Relaxed crystal structures

ZrMoTc2 (Fm-3m), relaxed in r2SCAN:
{"group": "Fm-3m", "cell": {"a": 6.367}, "sites": [["Zr", "4a", 0, 0, 0], ["Mo", "4b", 0.5, 0.5, 0.5], ["Tc", "8c", 0.25, 0.25, 0.25]]}

ZrTaTcOs (F-43m), relaxed in r2SCAN:
{"group": "F-43m", "cell": {"a": 6.435}, "sites": [["Zr", "4a", 0, 0, 0], ["Ta", "4b", 0.5, 0.5, 0.5], ["Tc", "4c", 0.25, 0.25, 0.25], ["Os", "4d", 0.75, 0.75, 0.75]]}

ZrTa2Tc2Os (P-3m1), relaxed in r2SCAN:
{"group": "P-3m1", "cell": {"a": 4.525, "c": 5.558}, "sites": [["Zr", "1a", 0, 0, 0], ["Os", "1b", 0, 0, 0.5], ["Tc", "2d", "1/3", "2/3", 0.1736], ["Ta", "2d", "1/3", "2/3", 0.6653]]}

ZrTa2Tc2Os (Cmmm), relaxed in r2SCAN:
{"group": "Cmmm", "cell": {"a": 13.577, "b": 4.547, "c": 3.197}, "sites": [["Zr", "2a", 0, 0, 0], ["Os", "2c", 0.5, 0, 0.5], ["Ta", "4g", 0.3311, 0, 0], ["Tc", "4h", 0.1701, 0, 0.5]]}

ZrTa2Tc2Ru (Cmmm), relaxed in r2SCAN:
{"group": "Cmmm", "cell": {"a": 13.603, "b": 4.523, "c": 3.194}, "sites": [["Zr", "2a", 0, 0, 0], ["Ru", "2c", 0.5, 0, 0.5], ["Ta", "4g", 0.3308, 0, 0], ["Tc", "4h", 0.17, 0, 0.5]]}

ZrTa2Tc3 (P-3m1), relaxed in r2SCAN:
{"group": "P-3m1", "cell": {"a": 4.527, "c": 5.55}, "sites": [["Zr", "1a", 0, 0, 0], ["Tc", "1b", 0, 0, 0.5], ["Tc", "2d", "1/3", "2/3", 0.1721], ["Ta", "2d", "1/3", "2/3", 0.6632]]}

ZrTa2Tc2Os (P3m1), relaxed in r2SCAN:
{"group": "P3m1", "cell": {"a": 4.522, "c": 5.565}, "sites": [["Zr", "1a", 0, 0, 0], ["Os", "1b", "1/3", "2/3", 0.1749], ["Ta", "1c", "2/3", "1/3", 0.3397], ["Tc", "1a", 0, 0, 0.5003], ["Ta", "1b", "1/3", "2/3", 0.6664], ["Tc", "1c", "2/3", "1/3", 0.8304]]}

ZrTaWTc3 (P3m1), relaxed in r2SCAN:
{"group": "P3m1", "cell": {"a": 4.495, "c": 5.53}, "sites": [["Zr", "1a", 0, 0, 0], ["Tc", "1b", "1/3", "2/3", 0.1751], ["W", "1c", "2/3", "1/3", 0.3367], ["Tc", "1a", 0, 0, 0.496], ["Ta", "1b", "1/3", "2/3", 0.6635], ["Tc", "1c", "2/3", "1/3", 0.8268]]}

ZrTa2Tc2Os (P4mm), relaxed in r2SCAN:
{"group": "P4mm", "cell": {"a": 3.197, "c": 9.667}, "sites": [["Zr", "1a", 0, 0, 0], ["Os", "1b", 0.5, 0.5, 0.1796], ["Ta", "1a", 0, 0, 0.3414], ["Tc", "1b", 0.5, 0.5, 0.5019], ["Ta", "1a", 0, 0, 0.6689], ["Tc", "1b", 0.5, 0.5, 0.8271]]}

ZrTa2Tc3 (P4/mmm), relaxed in r2SCAN:
{"group": "P4/mmm", "cell": {"a": 3.198, "c": 9.651}, "sites": [["Zr", "1a", 0, 0, 0], ["Ta", "2g", 0, 0, 0.335], ["Tc", "1d", 0.5, 0.5, 0.5], ["Tc", "2h", 0.5, 0.5, 0.1767]]}

ZrTa2Tc2Os (Pmma), relaxed in r2SCAN:
{"group": "Pmma", "cell": {"a": 4.541, "b": 3.198, "c": 13.602}, "sites": [["Zr", "2e", 0.25, 0, 0.0866], ["Os", "2f", 0.25, 0.5, 0.9105], ["Ta", "2e", 0.25, 0, 0.7447], ["Tc", "2f", 0.25, 0.5, 0.2563], ["Ta", "2e", 0.25, 0, 0.418], ["Tc", "2f", 0.25, 0.5, 0.5819]]}
